Relaxed surfaces of Pt5GaSi (P4/mmm)

Miller indices refer to the conventional cell with roughly a = 3.9 Å, c = 6.8 Å. A slab's termination, or an adsorbate's site, needn't be the most stable one. Unless it was free, the lattice is the bulk crystal's, which may come from another functional.

A (113) slab (12 Ga, 60 Pt and 12 Si atoms), relaxed in r2SCAN:
84
Lattice="5.5282 0 0 0 21.6495 0 0 0 24.8803" pbc="T T F"
Pt 2.764 7.218 7.321
Si 0 3.245 7.475
Pt 1.4 15.316 7.844
Pt 4.129 15.316 7.844
Pt 1.442 5.001 7.935
Pt 4.086 5.001 7.935
Ga 0 7.109 7.857
Pt 0 17.572 7.89
Ga 2.764 17.604 8.012
Pt 1.397 19.809 8.538
Pt 4.132 19.809 8.538
Si 2.764 0.124 8.733
Pt 1.388 9.075 8.669
Pt 4.14 9.075 8.669
Pt 1.436 2.156 8.924
Pt 4.092 2.156 8.924
Si 0 10.993 8.923
Pt 1.413 12.86 9.012
Pt 4.115 12.86 9.012
Ga 0 15.392 9.973
Ga 2.764 4.495 10.103
Pt 2.764 14.975 10.106
Pt 0 4.147 10.155
Pt 1.367 6.705 10.388
Pt 4.161 6.705 10.388
Pt 1.384 17.607 10.36
Pt 4.144 17.607 10.36
Si 0 19.704 10.454
Si 2.764 8.758 10.589
Pt 1.369 0.102 10.747
Pt 4.159 0.102 10.747
Pt 1.387 10.817 10.951
Pt 4.141 10.817 10.951
Pt 0 13.283 11.421
Pt 2.764 2.41 11.502
Ga 2.764 13.01 11.647
Ga 0 2.256 11.814
Pt 1.373 15.652 12.333
Pt 4.155 15.652 12.333
Pt 1.401 4.693 12.436
Pt 4.127 4.693 12.436
Si 2.764 17.6 12.419
Pt 1.363 19.549 12.444
Pt 4.165 19.549 12.444
Si 0 6.642 12.461
Pt 1.391 8.59 12.547
Pt 4.138 8.59 12.547
Ga 2.764 0.337 13.067
Ga 0 11.232 13.233
Pt 0 0.182 13.378
Pt 2.764 10.959 13.46
Pt 1.377 13.425 13.929
Pt 4.151 13.425 13.929
Pt 1.395 2.491 14.133
Pt 4.133 2.491 14.133
Si 0 15.484 14.291
Si 2.764 4.538 14.426
Pt 1.38 6.635 14.52
Pt 4.149 6.635 14.52
Pt 1.397 17.537 14.492
Pt 4.131 17.537 14.492
Pt 2.764 20.096 14.725
Pt 0 9.268 14.774
Ga 0 19.747 14.777
Ga 2.764 8.85 14.907
Pt 1.351 11.383 15.869
Pt 4.178 11.383 15.869
Pt 1.328 0.437 15.957
Pt 4.2 0.437 15.957
Si 2.764 13.249 15.957
Si 0 2.469 16.147
Pt 1.376 15.167 16.211
Pt 4.152 15.167 16.211
Pt 1.368 4.433 16.343
Pt 4.161 4.433 16.343
Ga 0 6.639 16.868
Pt 1.322 19.241 16.946
Pt 4.206 19.241 16.946
Pt 2.764 6.671 16.99
Pt 1.365 8.926 17.037
Pt 4.164 8.926 17.037
Ga 2.764 17.133 17.024
Si 2.764 20.997 17.405
Pt 0 17.024 17.559
